Relaxed structures from a DFT study of Cu at the (10-12)[1-210] symmetric tilt grain boundary in hcp Ru

They can include metastable forms and reference structures, such as a clean host or a free molecule. Learned potentials proposed many of the starting structures, and made any amorphous part.

A periodic cell (1 Cu and 127 Ru atoms), relaxed in r2SCAN with the first 24 atoms held:
128
Lattice="5.4082 6.3328 0 -5.4082 6.3328 0 0 0 25.3881" pbc="T T T"
Ru 0 1.257 0
Ru -2.704 3.847 0
Ru 0 3.847 0
Ru 2.704 3.847 0
Ru -2.704 7.59 0
Ru 0 7.59 0
Ru 2.704 7.59 0
Ru 0 10.18 0
Ru -4.056 5.699 1.309
Ru -1.352 5.699 1.309
Ru 1.352 5.699 1.309
Ru 4.056 5.699 1.309
Ru -1.352 2.967 1.952
Ru 1.352 2.968 1.952
Ru -1.352 9.3 1.952
Ru 1.352 9.3 1.952
Ru -1.352 2.967 23.436
Ru 1.352 2.968 23.436
Ru -1.352 9.3 23.436
Ru 1.352 9.3 23.436
Ru -4.056 5.699 24.079
Ru -1.352 5.699 24.079
Ru 1.352 5.699 24.079
Ru 4.056 5.699 24.079
Ru 0.001 0.97 2.925
Ru -2.704 7.302 2.926
Ru 0 7.302 2.925
Ru 2.705 7.303 2.925
Ru 0.001 4.722 3.45
Ru 0 11.055 3.45
Ru -2.704 4.72 3.451
Ru 2.705 4.722 3.451
Ru -1.352 2.733 4.534
Ru 1.353 2.731 4.537
Ru -1.353 9.064 4.537
Ru 1.351 9.066 4.534
Ru -4.056 6.474 5.031
Ru -1.351 6.475 5.031
Ru 1.354 6.477 5.029
Ru 4.056 6.477 5.03
Ru -2.703 4.463 6.081
Ru 0.003 4.461 6.085
Ru 2.705 4.455 6.094
Ru -0.001 10.794 6.085
Ru 0 1.864 6.628
Ru -2.703 8.194 6.636
Ru 0.002 8.197 6.628
Ru 2.705 8.191 6.629
Ru -4.059 6.184 7.674
Ru -1.347 6.184 7.674
Ru 1.351 6.181 7.683
Ru 4.06 6.18 7.683
Ru -1.349 3.592 8.17
Ru 1.352 3.594 8.182
Ru -1.348 9.927 8.182
Ru 1.353 9.925 8.17
Ru 0.004 1.596 9.267
Ru -2.702 7.937 9.278
Ru -0.001 7.929 9.267
Ru 2.706 7.931 9.251
Ru 2.706 5.346 9.796
Ru -2.702 5.362 9.782
Ru -0.001 5.354 9.799
Ru 0.004 11.687 9.799
Ru -1.362 3.364 10.743
Ru 1.365 9.697 10.743
Ru 1.374 3.357 10.766
Ru -1.37 9.689 10.765
Ru -4.056 6.966 11.377
Ru -1.346 6.967 11.377
Ru 1.36 6.967 11.387
Ru 4.054 6.968 11.387
Ru -0.022 2.484 12.695
Ru 2.708 5.047 12.691
Ru -2.7 5.071 12.691
Ru 0.015 5.071 12.693
Cu -2.701 8.743 12.695
Ru 0.029 8.817 12.695
Ru 2.707 8.813 12.694
Ru -0.009 11.405 12.694
Ru -4.056 6.964 14.01
Ru -1.347 6.965 14.011
Ru 1.36 6.966 14.001
Ru 4.054 6.966 14.001
Ru -1.362 3.365 14.645
Ru 1.375 3.359 14.622
Ru -1.37 9.692 14.622
Ru 1.367 9.698 14.645
Ru 2.706 5.347 15.594
Ru -2.702 5.363 15.609
Ru -0.001 5.354 15.59
Ru 0.005 11.687 15.591
Ru 0.005 1.598 16.12
Ru -2.702 7.937 16.108
Ru -0.001 7.93 16.12
Ru 2.706 7.931 16.134
Ru -1.35 3.592 17.218
Ru 1.352 3.594 17.206
Ru -1.349 9.926 17.206
Ru 1.352 9.925 17.218
Ru -4.058 6.186 17.714
Ru -1.346 6.186 17.714
Ru 1.352 6.183 17.705
Ru 4.06 6.182 17.705
Ru 0.001 1.864 18.761
Ru -2.703 8.195 18.754
Ru 0.002 8.197 18.761
Ru 2.706 8.19 18.76
Ru -2.703 4.464 19.305
Ru 0.002 4.461 19.301
Ru 2.705 4.456 19.294
Ru -0.001 10.794 19.301
Ru -4.056 6.473 20.356
Ru -1.35 6.473 20.356
Ru 1.354 6.476 20.358
Ru 4.057 6.476 20.358
Ru -1.351 2.733 20.854
Ru 1.354 2.732 20.85
Ru -1.352 9.064 20.851
Ru 1.353 9.066 20.854
Ru -2.704 4.72 21.939
Ru 0.001 4.722 21.939
Ru 2.705 4.722 21.938
Ru 0 11.055 21.939
Ru 0 0.97 22.461
Ru -2.704 7.302 22.46
Ru 0 7.302 22.461
Ru 2.705 7.303 22.462

A periodic cell (1 Cu and 127 Ru atoms), relaxed in r2SCAN with the first 24 atoms held:
128
Lattice="5.4082 6.3328 0 -5.4082 6.3328 0 0 0 25.3881" pbc="T T T"
Ru 0 1.257 0
Ru -2.704 3.847 0
Ru 0 3.847 0
Ru 2.704 3.847 0
Ru -2.704 7.59 0
Ru 0 7.59 0
Ru 2.704 7.59 0
Ru 0 10.18 0
Ru -4.056 5.699 1.309
Ru -1.352 5.699 1.309
Ru 1.352 5.699 1.309
Ru 4.056 5.699 1.309
Ru -1.352 2.967 1.952
Ru 1.352 2.968 1.952
Ru -1.352 9.3 1.952
Ru 1.352 9.3 1.952
Ru -1.352 2.967 23.436
Ru 1.352 2.968 23.436
Ru -1.352 9.3 23.436
Ru 1.352 9.3 23.436
Ru -4.056 5.699 24.079
Ru -1.352 5.699 24.079
Ru 1.352 5.699 24.079
Ru 4.056 5.699 24.079
Ru 0 0.975 2.919
Ru -2.704 7.306 2.923
Ru 0.001 7.306 2.923
Ru 2.705 7.307 2.918
Ru -2.704 4.728 3.443
Ru 0.001 4.728 3.443
Ru 2.704 4.726 3.445
Ru 0.001 11.059 3.445
Ru -1.352 2.732 4.535
Ru 1.351 2.737 4.533
Ru -1.352 9.065 4.535
Ru 1.352 9.07 4.532
Ru -4.056 6.475 5.036
Ru -1.352 6.474 5.025
Ru 1.354 6.475 5.036
Ru 4.057 6.478 5.028
Ru -2.705 4.466 6.076
Ru 0.002 4.465 6.076
Ru 2.706 4.463 6.073
Ru -0.001 10.796 6.073
Ru 0 1.868 6.619
Ru -2.7 8.201 6.622
Ru -0.002 8.201 6.622
Ru 2.706 8.201 6.619
Ru -4.043 6.203 7.687
Ru -1.351 6.184 7.671
Ru 1.341 6.202 7.687
Ru 4.058 6.177 7.674
Ru -1.35 3.592 8.163
Ru 1.358 3.597 8.17
Ru -1.35 9.947 8.155
Ru 1.35 9.93 8.17
Ru 0.004 1.607 9.255
Ru -2.706 7.925 9.252
Ru 0.005 7.926 9.252
Ru 2.704 7.939 9.254
Ru 2.71 5.37 9.749
Ru -0.003 11.704 9.749
Ru -2.694 5.352 9.777
Ru -0.008 5.353 9.777
Ru -1.351 3.356 10.732
Ru 1.36 3.37 10.745
Cu -1.35 9.736 10.72
Ru 1.345 9.702 10.746
Ru -4.058 6.943 11.387
Ru -1.35 6.929 11.417
Ru 1.36 6.943 11.388
Ru 4.059 6.928 11.394
Ru -0.017 2.474 12.684
Ru -2.7 5.059 12.702
Ru 0.003 5.059 12.702
Ru 2.7 5.079 12.744
Ru -2.685 8.812 12.656
Ru -0.014 8.811 12.656
Ru 2.727 8.807 12.684
Ru 0.012 11.412 12.745
Ru -4.047 6.978 13.994
Ru -1.35 6.964 14.009
Ru 1.348 6.978 13.994
Ru 4.058 6.971 14.009
Ru 1.358 3.341 14.63
Ru -1.35 3.351 14.645
Ru -1.35 9.674 14.63
Ru 1.351 9.674 14.63
Ru -2.707 5.345 15.608
Ru 0.007 5.345 15.608
Ru 2.704 5.342 15.608
Ru 0.003 11.676 15.607
Ru 0.004 1.595 16.139
Ru -2.703 7.931 16.134
Ru 0.002 7.93 16.134
Ru 2.704 7.928 16.138
Ru -1.351 3.588 17.221
Ru 1.354 3.592 17.218
Ru -1.351 9.926 17.217
Ru 1.353 9.925 17.218
Ru -4.055 6.182 17.715
Ru -1.35 6.18 17.713
Ru 1.353 6.182 17.715
Ru 4.058 6.183 17.712
Ru 0.002 1.86 18.769
Ru -2.702 8.193 18.768
Ru 0.001 8.193 18.768
Ru 2.706 8.193 18.769
Ru -2.704 4.46 19.308
Ru 0.001 4.459 19.308
Ru 2.704 4.458 19.307
Ru 0.001 10.791 19.307
Ru -4.055 6.471 20.359
Ru -1.351 6.47 20.358
Ru 1.353 6.471 20.359
Ru 4.057 6.47 20.359
Ru -1.351 2.731 20.856
Ru 1.354 2.731 20.855
Ru -1.351 9.064 20.855
Ru 1.353 9.064 20.855
Ru -2.703 4.722 21.943
Ru 0.001 4.722 21.943
Ru 2.705 4.723 21.943
Ru 0.001 11.055 21.943
Ru 0 0.971 22.464
Ru -2.703 7.304 22.465
Ru 0 7.303 22.465
Ru 2.704 7.304 22.464

A periodic cell (1 Cu and 127 Ru atoms), relaxed in r2SCAN with the first 24 atoms held:
128
Lattice="5.4082 6.3328 0 -5.4082 6.3328 0 0 0 25.3881" pbc="T T T"
Ru 0 1.257 0
Ru -2.704 3.847 0
Ru 0 3.847 0
Ru 2.704 3.847 0
Ru -2.704 7.59 0
Ru 0 7.59 0
Ru 2.704 7.59 0
Ru 0 10.18 0
Ru -4.056 5.699 1.309
Ru -1.352 5.699 1.309
Ru 1.352 5.699 1.309
Ru 4.056 5.699 1.309
Ru -1.352 2.967 1.952
Ru 1.352 2.968 1.952
Ru -1.352 9.3 1.952
Ru 1.352 9.3 1.952
Ru -1.352 2.967 23.436
Ru 1.352 2.968 23.436
Ru -1.352 9.3 23.436
Ru 1.352 9.3 23.436
Ru -4.056 5.699 24.079
Ru -1.352 5.699 24.079
Ru 1.352 5.699 24.079
Ru 4.056 5.699 24.079
Ru 0 0.971 2.921
Ru -2.704 7.307 2.916
Ru 0.001 7.304 2.921
Ru 2.704 7.3 2.93
Ru -0.002 4.725 3.445
Ru 0.003 11.058 3.445
Ru -2.704 4.717 3.453
Ru 2.705 4.725 3.452
Ru -1.349 2.733 4.534
Ru 1.352 2.737 4.531
Ru -1.353 9.069 4.531
Ru 1.349 9.066 4.534
Ru -4.056 6.48 5.024
Ru -1.351 6.48 5.023
Ru 1.35 6.474 5.024
Ru 4.06 6.474 5.024
Ru -2.703 4.464 6.076
Ru -0.002 4.461 6.08
Ru 2.705 4.466 6.081
Ru 0.004 10.795 6.08
Ru 0.012 1.879 6.63
Ru -2.703 8.202 6.624
Ru -0.009 8.211 6.63
Ru 2.706 8.19 6.626
Ru -4.048 6.186 7.672
Ru -1.356 6.186 7.671
Ru 1.354 6.209 7.654
Ru 4.058 6.208 7.654
Ru -1.351 3.597 8.165
Ru 1.347 3.594 8.165
Ru -1.343 9.927 8.165
Ru 1.355 9.929 8.165
Ru 2.707 7.927 9.224
Ru 0.001 1.595 9.261
Ru -2.702 7.946 9.252
Ru 0.002 7.928 9.26
Cu 2.705 5.35 9.749
Ru -2.702 5.355 9.779
Ru -0.009 5.353 9.775
Ru 0.012 11.686 9.777
Ru -1.359 3.353 10.744
Ru 1.362 9.685 10.743
Ru 1.363 3.387 10.76
Ru -1.359 9.721 10.76
Ru -4.05 6.964 11.387
Ru -1.353 6.965 11.387
Ru 1.353 6.954 11.379
Ru 4.061 6.954 11.378
Ru -0.007 2.461 12.678
Ru -2.701 5.066 12.685
Ru 0.007 5.055 12.687
Ru -2.701 8.809 12.697
Ru 0.014 8.795 12.677
Ru 2.707 8.8 12.692
Ru 0 11.388 12.687
Ru 2.708 5.045 12.783
Ru -4.053 6.953 14.009
Ru -1.35 6.953 14.009
Ru 1.349 6.956 14.006
Ru 4.063 6.957 14.006
Ru -1.349 3.348 14.642
Ru 1.349 3.345 14.645
Ru -1.345 9.677 14.645
Ru 1.353 9.681 14.642
Ru -2.702 5.345 15.613
Ru 0.001 5.345 15.615
Ru 2.706 5.338 15.599
Ru 0.003 11.678 15.614
Ru -0.002 1.591 16.136
Ru -2.702 7.924 16.137
Ru 0.005 7.923 16.136
Ru 2.706 7.928 16.137
Ru -1.35 3.587 17.224
Ru 1.353 3.585 17.222
Ru -1.351 9.917 17.223
Ru 1.352 9.919 17.224
Ru -4.055 6.178 17.718
Ru -1.351 6.179 17.718
Ru 1.355 6.177 17.718
Ru 4.056 6.177 17.718
Ru 0.002 1.858 18.77
Ru -2.703 8.191 18.77
Ru 0.001 8.191 18.77
Ru 2.705 8.189 18.769
Ru -2.704 4.458 19.311
Ru 0.001 4.456 19.309
Ru 2.705 4.459 19.31
Ru 0 10.789 19.309
Ru -4.056 6.469 20.362
Ru -1.351 6.47 20.362
Ru 1.353 6.47 20.362
Ru 4.057 6.47 20.362
Ru -1.351 2.729 20.855
Ru 1.353 2.729 20.857
Ru -1.351 9.062 20.857
Ru 1.353 9.062 20.856
Ru -2.704 4.721 21.944
Ru 0 4.721 21.945
Ru 2.705 4.721 21.944
Ru 0.001 11.054 21.944
Ru 0.001 0.97 22.465
Ru -2.704 7.303 22.466
Ru 0 7.302 22.466
Ru 2.704 7.303 22.466

A periodic cell (1 Cu and 127 Ru atoms), relaxed in r2SCAN with the first 24 atoms held:
128
Lattice="5.4082 6.3328 0 -5.4082 6.3328 0 0 0 25.3881" pbc="T T T"
Ru 0 1.257 0
Ru -2.704 3.847 0
Ru 0 3.847 0
Ru 2.704 3.847 0
Ru -2.704 7.59 0
Ru 0 7.59 0
Ru 2.704 7.59 0
Ru 0 10.18 0
Ru -4.056 5.699 1.309
Ru -1.352 5.699 1.309
Ru 1.352 5.699 1.309
Ru 4.056 5.699 1.309
Ru -1.352 2.967 1.952
Ru 1.352 2.968 1.952
Ru -1.352 9.3 1.952
Ru 1.352 9.3 1.952
Ru -1.352 2.967 23.436
Ru 1.352 2.968 23.436
Ru -1.352 9.3 23.436
Ru 1.352 9.3 23.436
Ru -4.056 5.699 24.079
Ru -1.352 5.699 24.079
Ru 1.352 5.699 24.079
Ru 4.056 5.699 24.079
Ru 0 0.971 2.92
Ru -2.704 7.302 2.924
Ru 0 7.303 2.92
Ru 2.704 7.304 2.918
Ru -2.704 4.724 3.444
Ru 0 4.723 3.443
Ru 2.705 4.723 3.444
Ru 0.001 11.056 3.443
Ru -1.353 2.735 4.528
Ru 1.351 2.733 4.532
Ru -1.351 9.065 4.532
Ru 1.352 9.068 4.528
Ru -4.056 6.478 5.023
Ru -1.351 6.477 5.023
Ru 1.352 6.475 5.022
Ru 4.057 6.475 5.022
Ru -2.703 4.458 6.078
Ru -0.001 4.463 6.073
Ru 2.705 4.461 6.073
Ru 0.002 10.795 6.073
Ru 0 1.86 6.625
Ru -2.703 8.194 6.62
Ru 0.001 8.192 6.625
Ru 2.705 8.195 6.618
Ru -4.055 6.183 7.671
Ru -1.353 6.183 7.671
Ru 1.352 6.186 7.66
Ru 4.058 6.185 7.66
Ru -1.35 3.593 8.161
Ru 1.354 3.593 8.156
Ru -1.351 9.925 8.156
Ru 1.354 9.926 8.161
Ru 2.705 7.925 9.246
Ru 0.007 1.602 9.262
Ru -2.703 7.927 9.251
Ru -0.005 7.935 9.262
Ru 2.705 5.365 9.746
Ru -2.703 5.344 9.782
Ru 0.003 5.355 9.779
Ru -0.002 11.687 9.779
Ru -1.35 3.359 10.744
Ru 1.353 3.358 10.738
Ru -1.351 9.69 10.738
Ru 1.35 9.692 10.743
Ru -4.054 6.956 11.388
Ru -1.351 6.956 11.387
Ru 1.357 6.984 11.354
Ru 4.054 6.985 11.354
Ru 0.006 2.477 12.694
Ru -2.701 5.067 12.693
Ru 0.018 5.055 12.689
Cu 2.706 5.052 12.694
Ru -2.703 8.825 12.694
Ru -0.001 8.809 12.694
Ru 2.705 8.811 12.694
Ru -0.014 11.387 12.69
Ru -4.055 6.955 14
Ru -1.351 6.955 14
Ru 1.357 6.982 14.033
Ru 4.054 6.983 14.034
Ru -1.349 3.36 14.644
Ru 1.354 3.359 14.649
Ru -1.351 9.691 14.65
Ru 1.352 9.693 14.645
Ru -2.703 5.345 15.608
Ru 0.003 5.355 15.612
Ru 2.706 5.365 15.644
Ru -0.001 11.688 15.611
Ru 0.006 1.603 16.124
Ru -2.703 7.929 16.135
Ru -0.004 7.936 16.123
Ru 2.705 7.926 16.14
Ru -1.351 3.592 17.227
Ru 1.353 3.593 17.232
Ru -1.351 9.926 17.232
Ru 1.353 9.925 17.227
Ru -4.055 6.185 17.718
Ru -1.352 6.184 17.717
Ru 1.352 6.187 17.727
Ru 4.058 6.187 17.728
Ru 0.001 1.86 18.764
Ru -2.703 8.194 18.768
Ru 0.001 8.193 18.764
Ru 2.705 8.196 18.77
Ru -2.703 4.459 19.309
Ru -0.001 4.463 19.313
Ru 2.705 4.462 19.314
Ru 0.002 10.796 19.314
Ru -4.056 6.476 20.365
Ru -1.351 6.476 20.365
Ru 1.352 6.474 20.366
Ru 4.057 6.474 20.366
Ru -1.351 2.735 20.86
Ru 1.352 2.733 20.856
Ru -1.35 9.066 20.856
Ru 1.354 9.068 20.86
Ru -2.703 4.724 21.945
Ru 0.001 4.723 21.945
Ru 2.705 4.723 21.945
Ru 0.001 11.056 21.945
Ru 0 0.971 22.467
Ru -2.704 7.302 22.463
Ru 0 7.303 22.466
Ru 2.704 7.305 22.469

A periodic cell (1 Cu and 127 Ru atoms), relaxed in r2SCAN with the first 24 atoms held:
128
Lattice="5.4082 6.3328 0 -5.4082 6.3328 0 0 0 25.3881" pbc="T T T"
Ru 0 1.257 0
Ru -2.704 3.847 0
Ru 0 3.847 0
Ru 2.704 3.847 0
Ru -2.704 7.59 0
Ru 0 7.59 0
Ru 2.704 7.59 0
Ru 0 10.18 0
Ru -4.056 5.699 1.309
Ru -1.352 5.699 1.309
Ru 1.352 5.699 1.309
Ru 4.056 5.699 1.309
Ru -1.352 2.967 1.952
Ru 1.352 2.968 1.952
Ru -1.352 9.3 1.952
Ru 1.352 9.3 1.952
Ru -1.352 2.967 23.436
Ru 1.352 2.968 23.436
Ru -1.352 9.3 23.436
Ru 1.352 9.3 23.436
Ru -4.056 5.699 24.079
Ru -1.352 5.699 24.079
Ru 1.352 5.699 24.079
Ru 4.056 5.699 24.079
Ru 0 0.974 2.917
Ru -2.704 7.302 2.924
Ru 0.001 7.306 2.917
Ru 2.705 7.301 2.927
Ru -2.704 4.722 3.445
Ru 2.705 4.723 3.447
Ru 0.001 4.72 3.458
Ru 0 11.053 3.458
Ru -1.352 2.733 4.532
Ru 1.355 2.734 4.53
Ru -1.355 9.067 4.53
Ru 1.352 9.066 4.532
Ru -4.055 6.477 5.022
Ru -1.352 6.478 5.022
Ru 1.353 6.48 5.022
Ru 4.057 6.48 5.023
Ru -2.703 4.463 6.078
Ru -0.01 4.478 6.089
Ru 2.706 4.458 6.078
Ru 0.012 10.811 6.088
Ru 0.003 1.866 6.628
Ru -2.702 8.222 6.615
Ru -0.002 8.198 6.628
Ru 2.706 8.194 6.621
Ru -4.055 6.18 7.672
Ru -1.35 6.18 7.673
Ru 1.353 6.186 7.67
Ru 4.058 6.186 7.67
Ru 1.364 3.602 8.143
Ru -1.36 9.934 8.143
Ru -1.353 3.59 8.165
Ru 1.357 9.923 8.165
Ru 0.002 7.934 9.25
Ru 0.002 1.601 9.25
Cu -2.702 7.922 9.262
Ru 2.706 7.931 9.252
Ru -2.703 5.358 9.81
Ru -0.002 5.36 9.774
Ru 2.705 5.351 9.773
Ru 0.006 11.694 9.773
Ru -1.353 3.362 10.742
Ru 1.355 3.368 10.731
Ru -1.352 9.703 10.732
Ru 1.356 9.694 10.742
Ru -4.058 6.927 11.406
Ru -1.343 6.927 11.405
Ru 1.358 6.955 11.383
Ru 4.056 6.955 11.382
Ru 0.007 2.47 12.682
Ru -2.7 5.054 12.691
Ru 0.012 5.057 12.669
Ru 2.708 5.058 12.71
Ru -2.701 8.804 12.67
Ru 0 8.803 12.682
Ru 2.707 8.801 12.692
Ru -0.005 11.39 12.672
Ru -4.055 6.95 14.009
Ru -1.349 6.95 14.009
Ru 1.352 6.953 14.004
Ru 4.061 6.954 14.004
Ru -1.348 3.347 14.641
Ru 1.358 3.345 14.638
Ru -1.354 9.676 14.638
Ru 1.353 9.679 14.641
Ru -2.702 5.343 15.614
Ru 0.003 5.343 15.612
Ru 2.706 5.343 15.61
Ru 0.001 11.675 15.611
Ru 0.002 1.593 16.133
Ru -2.702 7.923 16.13
Ru 0.002 7.925 16.133
Ru 2.706 7.928 16.134
Ru -1.351 3.585 17.223
Ru 1.354 3.586 17.223
Ru -1.351 9.919 17.223
Ru 1.353 9.917 17.224
Ru -4.055 6.176 17.716
Ru -1.35 6.177 17.717
Ru 1.354 6.178 17.717
Ru 4.058 6.178 17.717
Ru 0.003 1.856 18.768
Ru -2.702 8.188 18.766
Ru 0.001 8.189 18.768
Ru 2.706 8.189 18.767
Ru -2.703 4.457 19.309
Ru 0.001 4.456 19.309
Ru 2.705 4.457 19.309
Ru 0.001 10.789 19.309
Ru -4.055 6.47 20.361
Ru -1.351 6.47 20.361
Ru 1.353 6.469 20.361
Ru 4.057 6.469 20.361
Ru -1.351 2.729 20.856
Ru 1.354 2.729 20.855
Ru -1.351 9.062 20.855
Ru 1.353 9.062 20.856
Ru -2.703 4.721 21.945
Ru 0.001 4.721 21.944
Ru 2.705 4.721 21.945
Ru 0.001 11.054 21.944
Ru 0.001 0.97 22.465
Ru -2.704 7.303 22.466
Ru 0.001 7.302 22.464
Ru 2.705 7.303 22.466

A periodic cell (1 Cu and 127 Ru atoms), relaxed in r2SCAN with the first 24 atoms held:
128
Lattice="5.4082 6.3328 0 -5.4082 6.3328 0 0 0 25.3881" pbc="T T T"
Ru 0 1.257 0
Ru -2.704 3.847 0
Ru 0 3.847 0
Ru 2.704 3.847 0
Ru -2.704 7.59 0
Ru 0 7.59 0
Ru 2.704 7.59 0
Ru 0 10.18 0
Ru -4.056 5.699 1.309
Ru -1.352 5.699 1.309
Ru 1.352 5.699 1.309
Ru 4.056 5.699 1.309
Ru -1.352 2.967 1.952
Ru 1.352 2.968 1.952
Ru -1.352 9.3 1.952
Ru 1.352 9.3 1.952
Ru -1.352 2.967 23.436
Ru 1.352 2.968 23.436
Ru -1.352 9.3 23.436
Ru 1.352 9.3 23.436
Ru -4.056 5.699 24.079
Ru -1.352 5.699 24.079
Ru 1.352 5.699 24.079
Ru 4.056 5.699 24.079
Ru 0.001 0.976 2.918
Ru -2.705 7.307 2.92
Ru 0.001 7.307 2.92
Ru 2.704 7.309 2.918
Ru -2.703 4.728 3.444
Ru 0 4.729 3.444
Ru 2.706 4.73 3.444
Ru 0 11.062 3.445
Ru -1.352 2.74 4.532
Ru 1.353 2.74 4.534
Ru -1.352 9.071 4.538
Ru 1.351 9.073 4.534
Ru -4.057 6.486 5.025
Ru -1.351 6.485 5.029
Ru 1.354 6.486 5.025
Ru 4.057 6.479 5.028
Ru -2.702 4.475 6.076
Ru 0 4.474 6.076
Ru 2.701 4.47 6.078
Ru 0.005 10.802 6.078
Ru 0.003 1.874 6.622
Ru -2.703 8.203 6.626
Ru 0.001 8.203 6.626
Ru 2.704 8.207 6.622
Ru -4.056 6.194 7.671
Ru -1.351 6.193 7.674
Ru 1.355 6.194 7.671
Ru 4.058 6.195 7.67
Ru -1.35 3.599 8.167
Ru 1.345 3.615 8.181
Ru -1.35 9.941 8.17
Ru 1.363 9.948 8.181
Ru -0.001 1.61 9.257
Ru 2.708 7.944 9.257
Ru -2.694 7.967 9.256
Ru -0.007 7.966 9.257
Ru -2.706 5.366 9.768
Ru 0.005 5.366 9.768
Ru 2.703 5.366 9.764
Ru 0.005 11.7 9.763
Ru -1.35 3.392 10.742
Ru -1.35 9.722 10.731
Ru 1.347 3.367 10.754
Ru 1.358 9.699 10.754
Ru -4.066 6.944 11.387
Cu -1.35 6.923 11.363
Ru 1.367 6.944 11.387
Ru 4.058 6.945 11.4
Ru -0.013 2.457 12.687
Ru 0.001 5.02 12.749
Ru 2.708 5.051 12.692
Ru -2.681 8.772 12.666
Ru -0.017 8.772 12.667
Ru 2.723 8.79 12.687
Ru 0.003 11.384 12.694
Ru -2.699 5.02 12.75
Ru -4.05 6.944 14
Ru 1.351 6.944 14
Ru 4.058 6.95 14.014
Ru -1.35 6.991 14.036
Ru -1.35 3.34 14.643
Ru 1.359 3.354 14.611
Ru -1.35 9.658 14.633
Ru 1.349 9.686 14.611
Ru -2.703 5.336 15.61
Ru 0.003 5.336 15.61
Ru 2.707 5.337 15.609
Ru 0.002 11.669 15.609
Ru 0.006 1.585 16.133
Ru -2.7 7.92 16.14
Ru -0.001 7.92 16.14
Ru 2.701 7.918 16.133
Ru -1.351 3.576 17.22
Ru 1.353 3.58 17.204
Ru -1.351 9.918 17.219
Ru 1.353 9.913 17.204
Ru -4.057 6.176 17.715
Ru -1.351 6.171 17.715
Ru 1.355 6.176 17.716
Ru 4.058 6.173 17.709
Ru 0.002 1.855 18.767
Ru -2.704 8.187 18.768
Ru 0.003 8.187 18.768
Ru 2.705 8.188 18.767
Ru -2.704 4.454 19.305
Ru 0.002 4.455 19.305
Ru 2.705 4.454 19.307
Ru 0.001 10.787 19.307
Ru -4.054 6.466 20.359
Ru -1.351 6.466 20.359
Ru 1.352 6.466 20.359
Ru 4.057 6.47 20.361
Ru -1.351 2.726 20.852
Ru 1.354 2.727 20.853
Ru -1.351 9.06 20.855
Ru 1.352 9.06 20.854
Ru -2.704 4.719 21.942
Ru 0.001 4.719 21.942
Ru 2.705 4.719 21.942
Ru 0.001 11.052 21.942
Ru 0 0.97 22.465
Ru -2.703 7.302 22.464
Ru 0 7.301 22.463
Ru 2.705 7.302 22.465

A slab (1 Cu and 128 Ru atoms), relaxed in r2SCAN with the first 24 atoms held:
129
Lattice="5.4082 6.3328 0 -5.4082 6.3328 0 0 0 37.48" pbc="T T F"
Ru -1.355 2.979 18.369
Ru 1.349 2.979 18.369
Ru -1.355 9.312 18.369
Ru 1.349 9.312 18.369
Ru -4.059 5.704 19.002
Ru -1.355 5.704 19.002
Ru 1.349 5.704 19.002
Ru 4.053 5.704 19.002
Ru -0.003 1.263 20.306
Ru -2.707 3.853 20.322
Ru -0.003 3.853 20.322
Ru 2.701 3.853 20.322
Ru -2.707 7.596 20.306
Ru -0.003 7.596 20.306
Ru 2.701 7.596 20.306
Ru -0.003 10.186 20.322
Ru -4.059 5.711 21.623
Ru -1.355 5.711 21.623
Ru 1.349 5.712 21.623
Ru 4.053 5.711 21.623
Ru -1.355 2.977 22.276
Ru 1.349 2.977 22.276
Ru -1.355 9.31 22.276
Ru 1.349 9.31 22.276
Cu 1.353 4.132 6.017
Ru -4.058 6.785 6.48
Ru -1.351 6.789 6.483
Ru 1.351 6.778 6.485
Ru 4.052 6.788 6.483
Ru -0.005 2.436 7.434
Ru -2.698 8.77 7.435
Ru 0.003 8.778 7.444
Ru 2.702 8.778 7.444
Ru -2.71 5.087 7.912
Ru -0.028 5.093 7.914
Ru 2.73 5.093 7.914
Ru 0.004 11.42 7.912
Ru -4.057 7.074 8.941
Ru 1.351 7.077 8.945
Ru -1.352 7.065 8.957
Ru 4.054 7.065 8.956
Ru -1.352 3.332 9.516
Ru 1.351 3.332 9.521
Ru -1.353 9.664 9.516
Ru 1.352 9.668 9.515
Ru -2.706 5.332 10.547
Ru 0 11.665 10.547
Ru -0.002 5.327 10.557
Ru 2.705 5.327 10.556
Ru 0.001 1.597 11.069
Ru -2.706 7.929 11.07
Ru 0.001 7.927 11.075
Ru 2.701 7.927 11.075
Ru -1.355 3.614 12.14
Ru 1.35 3.615 12.139
Ru -1.353 9.946 12.14
Ru 1.351 9.947 12.141
Ru -4.058 6.196 12.648
Ru -1.354 6.197 12.647
Ru 1.351 6.198 12.65
Ru 4.055 6.197 12.647
Ru -0.002 1.873 13.7
Ru -2.705 8.205 13.7
Ru -0.002 8.206 13.701
Ru 2.702 8.206 13.701
Ru -2.706 4.468 14.236
Ru -0.002 4.468 14.236
Ru 2.702 4.468 14.236
Ru -0.002 10.801 14.235
Ru -4.059 6.483 15.286
Ru -1.355 6.483 15.286
Ru 1.35 6.482 15.288
Ru 4.054 6.483 15.286
Ru -1.354 2.739 15.786
Ru 1.35 2.739 15.787
Ru -1.355 9.072 15.787
Ru 1.35 9.072 15.787
Ru -2.706 4.73 16.863
Ru -0.002 4.73 16.863
Ru 2.702 4.73 16.863
Ru -0.002 11.063 16.863
Ru -0.003 0.981 17.398
Ru -2.707 7.314 17.398
Ru -0.003 7.314 17.399
Ru 2.701 7.314 17.399
Ru -0.003 0.98 23.232
Ru -2.707 7.313 23.232
Ru -0.003 7.313 23.232
Ru 2.701 7.313 23.232
Ru -2.706 4.73 23.766
Ru -0.002 4.73 23.766
Ru 2.702 4.73 23.766
Ru -0.002 11.063 23.766
Ru -1.354 2.743 24.86
Ru 1.35 2.743 24.86
Ru -1.354 9.075 24.86
Ru 1.35 9.075 24.86
Ru -4.058 6.49 25.33
Ru -1.354 6.491 25.33
Ru 1.35 6.49 25.33
Ru 4.054 6.49 25.33
Ru -2.706 4.472 26.396
Ru -0.002 4.472 26.396
Ru 2.702 4.472 26.396
Ru -0.002 10.805 26.396
Ru -0.002 1.861 26.942
Ru -2.706 8.194 26.942
Ru -0.002 8.194 26.942
Ru 2.702 8.194 26.942
Ru -4.057 6.204 27.968
Ru -1.353 6.204 27.968
Ru 1.351 6.204 27.968
Ru 4.055 6.204 27.968
Ru -1.355 3.608 28.525
Ru 1.349 3.608 28.525
Ru -1.355 9.941 28.525
Ru 1.349 9.941 28.525
Ru -0.002 1.622 29.576
Ru -2.706 7.955 29.576
Ru -0.002 7.955 29.576
Ru 2.702 7.955 29.576
Ru -2.705 5.313 30.031
Ru -0.001 5.313 30.031
Ru 2.703 5.313 30.031
Ru -0.001 11.646 30.031
Ru -1.354 3.325 30.985
Ru 1.35 3.325 30.985
Ru -1.354 9.658 30.985
Ru 1.35 9.658 30.985
